Relaxed point defects in HgZnBe2Te4 (I-4)

Each is one defect in a periodic cell, named by the atoms that it adds and removes. Nearby atoms may have rearranged, and its site needn't be the most stable one. Unless it was free, the lattice is the bulk crystal's, which may come from another functional.

Te in place of one Hg atom (Be24Hg11Te49Zn12, charge +2), relaxed in r2SCAN:
96
Lattice="-9.04 -9.04 -5.8995 9.04 -9.04 -5.8995 6.0266 -6.0266 11.799" pbc="T T T"
Te 1.837 -16.383 -10.195
Zn -0.078 -15.008 -8.79
Te 1.444 -19.35 -7.426
Te -4.59 -13.337 -7.435
Te 1.438 -13.327 -7.426
Be 5.99 -12.104 -5.976
Be 0.003 -18.08 -5.892
Hg 3.004 -15.084 -5.898
Be -0.002 -12.048 -5.898
Hg -2.99 -9.044 -5.889
Be -5.965 -12.101 -5.829
Te 4.75 -19.511 -4.365
Te 1.278 -16.653 -4.356
Te -1.26 -13.484 -4.367
Te 4.757 -13.479 -4.368
Te 1.271 -10.624 -4.364
Te -1.256 -7.469 -4.367
Te 4.731 -7.462 -4.362
Te 7.208 -10.742 -4.294
Te -4.722 -10.631 -4.347
Be 6.043 -15.062 -2.96
Zn -2.999 -6.047 -2.979
Zn 3.031 -18.064 -2.942
Be 0.008 -15.064 -2.949
Zn -2.974 -12.064 -2.93
Zn 9.128 -12.112 -2.898
Zn 3.004 -12.045 -2.949
Be -5.98 -9.089 -2.916
Be 0.003 -9.049 -2.945
Be 5.986 -8.998 -2.92
Zn 2.999 -6.044 -2.935
Te 4.325 -22.263 -1.613
Te -1.578 -16.333 -1.54
Te 4.452 -16.318 -1.545
Te 1.588 -13.792 -1.543
Te 7.612 -13.795 -1.528
Te -1.573 -10.311 -1.525
Te 4.45 -10.319 -1.531
Te -4.43 -7.763 -1.533
Te 1.586 -7.786 -1.534
Te 7.597 -7.768 -1.53
Te -1.575 -4.316 -1.546
Hg -0.012 -18.064 0.001
Hg 6.031 -18.046 -0.011
Be -3.004 -15.068 0.004
Be 3.023 -15.051 -0.008
Be 9.043 -15.078 0
Hg -6 -12.077 -0.016
Hg 0.024 -12.04 -0.01
Hg 6.036 -12.047 0.016
Be -2.999 -9.048 0.003
Be 3.02 -9.039 0.005
Hg 0.008 -6.063 -0.005
Hg 6.026 -6.037 0.053
Te 4.28 -19.627 1.535
Te 1.756 -16.505 1.522
Te 7.761 -16.495 1.535
Te -1.734 -13.624 1.531
Te 4.295 -13.628 1.528
Te 10.312 -13.624 1.522
Te 1.754 -10.47 1.533
Te 7.777 -10.467 1.538
Te -1.74 -7.61 1.533
Te 4.288 -7.625 1.548
Te 1.757 -4.485 1.535
Be 9.017 -18.09 2.927
Zn 11.985 -15.137 2.891
Zn 0.077 -14.991 2.888
Be -2.964 -12.01 2.922
Be 3.039 -12.041 2.935
Zn 0.02 -9.031 2.922
Be 3.014 -18.06 2.973
Zn 6.022 -15.055 2.953
Be 9.039 -12.053 2.954
Zn 6.041 -9.036 2.956
Be 3.031 -6.051 2.969
Te 4.602 -16.8 4.367
Te 10.587 -16.823 4.357
Te 1.473 -13.312 4.364
Te 7.46 -13.32 4.363
Te 4.615 -10.788 4.359
Te 10.629 -10.777 4.363
Te -1.427 -10.747 4.353
Te 1.432 -7.306 4.366
Te 4.615 -4.766 4.357
Be 0.042 -12.002 5.821
Te -3.004 -15.07 5.891
Hg 9.009 -15.069 5.897
Be 6.028 -12.06 5.898
Hg 3.025 -9.047 5.856
Be 12.003 -12.011 5.968
Te 1.274 -10.626 7.428
Te 7.312 -10.63 7.435
Te 4.755 -7.469 7.433
Be 5.992 -9.082 8.82
Te 7.746 -7.872 10.191

One interstitial Be atom (Be25Hg12Te48Zn12, charge +2), relaxed in r2SCAN:
97
Lattice="-9.04 -9.04 -5.8995 9.04 -9.04 -5.8995 6.0266 -6.0266 11.799" pbc="T T T"
Te 1.725 -16.52 -10.274
Zn -0.003 -15.095 -8.864
Te 1.43 -19.36 -7.436
Te -4.608 -13.32 -7.429
Te 1.387 -13.313 -7.437
Hg 2.991 -15.073 -6.051
Be 6.024 -12.032 -5.95
Be -0.031 -12.055 -5.871
Hg -3.02 -9.051 -5.88
Te 4.748 -19.566 -4.383
Te -1.304 -13.495 -4.356
Te 7.267 -10.653 -4.361
Te -4.77 -10.628 -4.36
Te 1.249 -10.589 -4.378
Te -1.289 -7.451 -4.359
Te 1.306 -16.64 -4.272
Te 4.7 -13.508 -4.279
Te 4.746 -7.471 -4.342
Be 3.021 -15.069 -3.088
Zn 9.036 -12.054 -2.96
Be -6.047 -9.053 -2.957
Zn -3.029 -6.01 -2.962
Zn 3.03 -18.249 -2.906
Be -0.097 -15.061 -2.91
Be 6.099 -15.088 -2.912
Zn -3.059 -12.076 -2.949
Zn 2.987 -11.891 -2.913
Be -0.006 -9.011 -2.945
Be 6.034 -9.045 -2.947
Zn 3.006 -6.023 -2.945
Te -1.619 -10.298 -1.566
Te 4.427 -22.392 -1.525
Te -1.613 -16.369 -1.52
Te 4.439 -16.368 -1.527
Te 1.576 -13.778 -1.537
Te 7.625 -13.79 -1.519
Te 4.477 -10.281 -1.488
Te -4.441 -7.79 -1.543
Te 1.57 -7.763 -1.528
Te 7.611 -7.761 -1.525
Te -1.598 -4.302 -1.521
Be 9.054 -15.069 -0.003
Hg 6.045 -12.059 0.019
Hg 12.014 -12.097 -0.01
Be 9.029 -9.074 -0.046
Be -3.026 -9.046 0.02
Be 3.005 -9.012 0.002
Hg 0.013 -6.018 0.009
Hg 5.991 -6.031 -0.005
Be 2.997 -3.02 0.009
Hg -0.021 -0.033 -0.003
Be 3.006 -15.068 0.058
Hg 6.225 -18.334 0.225
Hg -0.222 -11.831 0.252
Te 1.731 -16.51 1.547
Te 7.767 -16.472 1.548
Te 4.294 -13.634 1.547
Te 7.783 -10.453 1.54
Te -1.738 -7.618 1.541
Te 4.273 -7.609 1.546
Te 1.737 -4.449 1.549
Te 4.233 -19.689 1.56
Te -1.762 -13.7 1.555
Te 10.298 -13.649 1.558
Te 1.77 -10.46 1.559
Zn 6.001 -9.062 2.944
Be 2.999 -18.068 2.978
Be 9.035 -18.088 2.952
Zn 0.009 -15.099 2.982
Zn 6.012 -15.061 2.98
Zn 12.042 -15.088 2.951
Be -3.043 -12.1 2.957
Be 3.011 -12.081 2.972
Be 9.023 -12.064 2.952
Zn 0.012 -9.014 2.964
Be 3 -6.035 2.959
Te -1.412 -10.823 4.316
Te 4.587 -16.809 4.379
Te 10.593 -16.816 4.367
Te 1.428 -13.348 4.372
Te 7.444 -13.322 4.369
Te 4.585 -10.797 4.364
Te 10.579 -10.819 4.411
Te 1.433 -7.31 4.379
Te 4.577 -4.768 4.371
Hg 9.04 -15.039 5.891
Be -0.003 -12.081 5.898
Be 6.015 -12.052 5.908
Be 12.037 -12.095 5.905
Hg 3.009 -9.069 5.902
Hg 9.01 -9.042 5.938
Be 5.992 -6.055 5.893
Te 1.246 -10.63 7.433
Te 4.735 -7.477 7.441
Te 7.278 -10.629 7.453
Be 6.008 -9.046 8.861
Te 7.595 -7.785 10.269

Te in place of one Zn atom (Be24Hg12Te49Zn11, charge +2), relaxed in r2SCAN:
96
Lattice="-9.04 -9.04 -5.8995 9.04 -9.04 -5.8995 6.0266 -6.0266 11.799" pbc="T T T"
Te 0.009 -15.068 -8.849
Te 1.436 -19.362 -7.427
Te -4.626 -13.314 -7.448
Te 1.651 -13.166 -7.259
Be 6.031 -12.066 -5.914
Be -0.026 -11.993 -5.857
Hg -3.002 -9.019 -5.874
Hg 3.124 -15.193 -5.779
Hg -3.13 -14.936 -5.756
Te -7.14 -7.671 -4.548
Te 4.761 -19.503 -4.369
Te -4.728 -10.636 -4.37
Te 7.29 -10.645 -4.354
Te 4.743 -7.458 -4.376
Te -1.259 -7.449 -4.362
Te 1.259 -16.666 -4.348
Te -1.251 -13.466 -4.346
Te 4.769 -13.47 -4.348
Te 1.287 -10.594 -4.346
Zn 3.028 -18.096 -2.951
Be 6.046 -15.062 -2.951
Be 5.95 -9.095 -3.008
Zn -2.991 -6.022 -2.958
Zn 2.994 -6.041 -2.96
Be 0.003 -15.067 -2.934
Zn 2.999 -12.066 -2.947
Zn 9.056 -12.064 -2.945
Zn -2.997 -12.043 -2.914
Be -5.966 -9.115 -2.893
Be -0.001 -9.018 -2.933
Te 4.429 -22.337 -1.555
Te 4.43 -16.316 -1.556
Te -4.414 -7.778 -1.552
Te -1.585 -16.323 -1.536
Te 1.578 -13.793 -1.533
Te 7.621 -13.795 -1.542
Te -1.567 -10.302 -1.526
Te 4.434 -10.328 -1.528
Te 1.578 -7.756 -1.525
Te -1.577 -4.288 -1.537
Te 7.391 -7.911 -1.355
Hg 6.161 -17.968 -0.136
Be 3.013 -15.055 0.007
Be 9.056 -15.048 -0.004
Hg -6.007 -12.06 0.011
Hg 6.035 -12.077 -0.009
Hg 0.003 -12.048 0.007
Be 9.071 -9.094 0.035
Be -2.994 -9.039 0.008
Be 3.005 -9.033 -0.005
Hg -0.003 -6.019 0.009
Be 2.999 -3.009 0.013
Te 4.145 -19.44 1.36
Te 1.712 -16.478 1.529
Te 7.784 -16.462 1.547
Te -1.75 -13.621 1.534
Te 4.289 -13.629 1.533
Te 10.317 -13.62 1.532
Te 1.748 -10.469 1.528
Te 7.757 -10.487 1.545
Te -1.733 -7.605 1.538
Te 1.741 -4.444 1.539
Te 4.264 -7.621 1.562
Be 9.127 -18.013 2.888
Zn 12.059 -15.046 2.917
Be 9.04 -12.063 2.95
Be -3.01 -12.04 2.937
Be 3.03 -12.037 2.937
Zn 0.02 -9.028 2.931
Be 2.951 -17.997 3.007
Zn -0.026 -15.039 2.957
Zn 6.015 -15.047 2.96
Zn 6.037 -9.031 2.963
Be 3.001 -6.019 2.967
Te -1.403 -10.792 4.341
Te 4.595 -16.794 4.37
Te 10.65 -16.78 4.365
Te 1.457 -13.327 4.352
Te 7.454 -13.315 4.359
Te 4.604 -10.78 4.359
Te 10.604 -10.766 4.358
Te 1.428 -7.295 4.369
Te 4.597 -4.749 4.361
Hg 9.027 -15.06 5.876
Be 12.001 -12.078 5.864
Be 0.065 -12.011 5.861
Be 6.028 -12.046 5.897
Hg 3.035 -9.023 5.876
Hg 9.01 -9.035 5.899
Be 6.021 -6.019 5.904
Te 1.296 -10.612 7.429
Te 7.295 -10.622 7.435
Te 4.757 -7.455 7.438
Be 6.019 -9.048 8.84
Te 7.615 -7.78 10.247
Hg 5.899 -6.127 11.669

One Zn vacancy (Be24Hg12Te48Zn11, charge -2), relaxed in r2SCAN:
95
Lattice="-9.04 -9.04 -5.8995 9.04 -9.04 -5.8995 6.0266 -6.0266 11.799" pbc="T T T"
Hg 0.101 -17.975 -11.667
Te 1.738 -16.401 -10.147
Te 1.329 -13.322 -7.559
Te 1.436 -19.333 -7.453
Te -4.582 -13.333 -7.419
Hg 2.9 -14.956 -6.031
Hg 2.995 -21.071 -5.916
Be -6.019 -12.057 -5.908
Be 0.056 -12.065 -5.947
Be 6.026 -12.045 -5.886
Hg 3.027 -9.034 -5.863
Te 4.738 -19.505 -4.355
Te 1.263 -16.634 -4.412
Te -1.27 -13.506 -4.417
Te 4.738 -13.507 -4.387
Te -4.74 -10.627 -4.373
Te 1.265 -10.619 -4.361
Te 7.305 -10.606 -4.377
Te -1.289 -7.462 -4.369
Te 4.764 -7.455 -4.344
Zn 2.979 -18.045 -2.956
Be -0.006 -15.07 -2.987
Zn -3.001 -12.083 -2.992
Zn 3.014 -12.063 -2.964
Zn 9.039 -12.027 -2.96
Be -6.021 -9 -3.014
Be -0.005 -9.041 -2.951
Be 6.002 -15.069 -2.945
Be 6.059 -9.043 -2.887
Zn -3.034 -6.029 -2.944
Zn 3.033 -6.016 -2.937
Te 7.706 -7.773 -1.659
Te 1.573 -13.802 -1.553
Te 4.456 -22.354 -1.489
Te 4.453 -16.359 -1.514
Te -1.586 -16.333 -1.545
Te 7.605 -13.789 -1.547
Te -1.597 -10.318 -1.541
Te 4.426 -10.325 -1.533
Te -4.463 -7.755 -1.516
Te 1.578 -7.769 -1.535
Te -1.585 -4.286 -1.534
Hg 6.133 -6.134 -0.145
Be 3.019 -21.026 0.04
Be 3.004 -15.073 -0.013
Be 9.029 -15.072 -0.003
Hg -0.005 -12.064 -0.01
Hg 6.019 -12.05 -0.002
Be -3.03 -9.036 0.001
Be 3.012 -9.042 0.009
Be 8.974 -9.028 -0.042
Hg -0.005 -6.031 0.008
Hg 5.91 -18.181 0.135
Te 1.718 -16.485 1.527
Te 7.756 -16.515 1.51
Te -1.754 -13.626 1.546
Te 4.279 -13.642 1.532
Te 10.314 -13.639 1.538
Te 1.727 -10.472 1.541
Te 7.757 -10.477 1.537
Te -1.745 -7.616 1.547
Te 4.304 -7.589 1.508
Te 1.743 -4.447 1.537
Te 4.277 -19.757 1.654
Be 3.001 -18.116 2.884
Zn 6.032 -15.087 2.934
Be 3.006 -12.062 2.947
Zn 6.016 -9.033 2.939
Be 3.02 -6.04 2.942
Be 8.999 -18.067 3.017
Zn -0.014 -15.072 2.962
Zn 12.077 -15.045 2.984
Be 9.026 -12.054 2.951
Be -3.028 -12.041 2.979
Zn -0.026 -9.071 2.988
Te 4.593 -16.824 4.332
Te 10.63 -16.788 4.374
Te 1.43 -13.325 4.36
Te 7.455 -13.34 4.368
Te -1.455 -10.788 4.415
Te 4.587 -10.781 4.364
Te 10.611 -10.78 4.352
Te 1.436 -7.31 4.364
Te 4.593 -4.754 4.361
Hg 3.017 -15.089 5.86
Be -0.014 -12.116 5.943
Be 6.024 -12.057 5.901
Hg 2.996 -9.062 5.93
Hg 9.043 -9.042 5.889
Be 6.025 -6.025 5.9
Te 7.3 -10.621 7.44
Te 4.754 -7.458 7.438
Te 1.252 -10.614 7.458
Be 6.034 -9.033 8.862
Te 7.589 -7.754 10.289

One Hg vacancy (Be24Hg11Te48Zn12, charge -2), relaxed in r2SCAN:
95
Lattice="-9.04 -9.04 -5.8995 9.04 -9.04 -5.8995 6.0266 -6.0266 11.799" pbc="T T T"
Te 1.624 -16.654 -10.44
Zn 0.088 -15.164 -8.958
Te 1.417 -19.344 -7.465
Te 1.42 -13.347 -7.464
Te -4.62 -13.305 -7.447
Hg 3.031 -15.041 -5.903
Be 0.004 -12.069 -5.917
Be 6.072 -11.989 -5.847
Te 7.408 -10.467 -4.535
Te 4.749 -19.524 -4.362
Te 1.272 -16.642 -4.378
Te -1.283 -13.498 -4.381
Te 4.768 -13.465 -4.356
Te -4.784 -10.615 -4.371
Te 1.274 -10.623 -4.377
Te -1.284 -7.457 -4.367
Te 4.775 -7.46 -4.372
Zn 3.009 -18.093 -2.964
Be -0.004 -15.069 -2.956
Zn -3.036 -12.056 -2.978
Zn 8.936 -11.956 -3.044
Be 6.081 -9.113 -3.021
Be -6.09 -8.964 -3.016
Be -0.004 -9.042 -2.955
Zn 3.025 -6.027 -2.974
Be 6.017 -15.062 -2.939
Zn 3.013 -12.054 -2.946
Zn -3.02 -6.01 -2.925
Te 7.618 -13.78 -1.557
Te 4.449 -10.309 -1.552
Te 7.616 -7.78 -1.571
Te -1.576 -16.336 -1.524
Te 4.434 -16.348 -1.525
Te 1.571 -13.792 -1.531
Te -1.589 -10.32 -1.542
Te -4.462 -7.769 -1.547
Te 1.58 -7.765 -1.54
Te -1.581 -4.261 -1.533
Te 4.597 -22.472 -1.37
Be 3.076 -21.138 -0.055
Hg 6.026 -6.032 -0.077
Be 2.944 -2.967 -0.055
Hg 6.02 -18.113 0.006
Be 2.994 -15.077 0.014
Be 9.042 -15.05 0.001
Hg -0.034 -12.077 0.025
Hg 6.027 -12.06 -0.023
Hg 12.016 -12.026 -0.007
Be -3.033 -9.04 -0.004
Be 3.015 -9.046 -0.007
Be 9.037 -9.037 -0.023
Hg -0.001 -5.993 0.001
Te 4.292 -19.689 1.543
Te 7.761 -16.494 1.533
Te 4.279 -13.631 1.539
Te 1.729 -10.474 1.531
Te 7.763 -10.467 1.528
Te -1.748 -7.605 1.532
Te 4.287 -7.593 1.523
Te 1.723 -4.413 1.546
Te 1.713 -16.491 1.56
Te -1.757 -13.645 1.562
Te 10.327 -13.64 1.554
Be 3.01 -18.094 2.93
Be 9.043 -12.051 2.942
Be 2.997 -6.01 2.94
Be 9.047 -18.073 2.965
Zn 6.023 -15.061 2.961
Zn 12.144 -14.961 3.048
Be -3.092 -12.105 3.012
Be 2.993 -12.059 2.965
Zn -0.016 -9.043 2.968
Zn 6.025 -9.029 2.95
Zn -0.107 -15.167 3.051
Te 10.652 -16.798 4.348
Te 1.395 -13.336 4.348
Te 4.587 -16.81 4.36
Te 7.462 -13.322 4.372
Te -1.44 -10.802 4.363
Te 4.582 -10.771 4.372
Te 10.639 -10.8 4.353
Te 1.436 -7.3 4.37
Te 4.582 -4.748 4.369
Hg 2.976 -15.065 5.89
Hg 9.08 -15.074 5.891
Be 6.028 -12.042 5.908
Hg 9.062 -9.065 5.898
Be 6.016 -6.024 5.914
Be -0.052 -12.114 5.951
Hg 3.007 -9.033 5.964
Te 1.248 -10.638 7.443
Te 7.296 -10.608 7.447
Te 4.757 -7.445 7.46
Be 6.094 -8.984 8.913
Te 7.445 -7.659 10.432
